Relaxed crystal structures

LiFe(AsO4)(OH) (P-1), relaxed in r2SCAN+U+rVV10:
{"group": "P-1", "cell": {"a": 5.242, "b": 5.491, "c": 7.373, "alpha": 110.71, "beta": 105.09, "gamma": 98.25}, "sites": [["Li", "2i", 0.0676, 0.4446, 0.8185], ["Fe", "1a", 0, 0, 0], ["Fe", "1h", 0.5, 0.5, 0.5], ["H", "2i", 0.0065, 0.2748, 0.3552], ["As", "2i", 0.4511, 0.1354, 0.7678], ["O", "2i", 0.1225, 0.3141, 0.2793], ["O", "2i", 0.2052, 0.7637, 0.1142], ["O", "2i", 0.3083, 0.1761, 0.9527], ["O", "2i", 0.3365, 0.8165, 0.5873], ["O", "2i", 0.3381, 0.3501, 0.6687]]}

Fe(OH)2 (P21), relaxed in r2SCAN+U+rVV10:
{"group": "P2_1", "cell": {"a": 3.235, "b": 4.579, "c": 5.537, "beta": 103.55}, "sites": [["Fe", "2a", 0.198, 0, 0.3662], ["O", "2a", 0.223, 0.5131, 0.3718], ["O", "2a", 0.3753, 0.5128, 0.875], ["H", "2a", 0.2069, 0.497, 0.1944], ["H", "2a", 0.4488, 0.7025, 0.9588]]}

Mg(OH)2 (Cmc21), relaxed in r2SCAN+U+rVV10:
{"group": "Cmc2_1", "cell": {"a": 3.111, "b": 11.151, "c": 4.407}, "sites": [["Mg", "4a", 0, 0.1833, 0], ["O", "4a", 0, 0.5696, 1.0048], ["O", "4a", 0, 0.8082, 1.0075], ["H", "4a", 0, 0.5175, 0.1861], ["H", "4a", 0, 0.895, 1.0008]]}

Fe2Si2O5(OH)4 (P1), relaxed in r2SCAN+U+rVV10:
{"group": "P1", "cell": {"a": 5.249, "b": 5.249, "c": 7.526, "alpha": 85.51, "beta": 107.02, "gamma": 119.87}, "sites": [["Fe", "1a", 0.786, 0.993, 0.466], ["Fe", "1a", 0.1132, 0.6654, 0.4638], ["Si", "1a", 0.2787, 0.6378, 0.0739], ["Si", "1a", 0.6204, 0.2969, 0.0755], ["O", "1a", 0.3744, 0.6778, 0.2983], ["O", "1a", 0.7352, 0.3124, 0.2998], ["O", "1a", 0.4227, -0.044, -0.013], ["O", "1a", 0.4004, 0.4432, 0.0023], ["O", "1a", 0.9069, 0.4626, -0.0118], ["O", "1a", 0.0131, 0.9506, 0.3041], ["O", "1a", 0.1624, 0.3482, 0.6034], ["O", "1a", 0.5179, 0.9906, 0.6062], ["O", "1a", 0.8764, 0.7034, 0.6115], ["H", "1a", 0.203, 0.1357, 0.3176], ["H", "1a", 0.2188, 0.3624, 0.7386], ["H", "1a", 0.5651, -0.0117, 0.7404], ["H", "1a", 0.7017, 0.521, 0.6264]]}
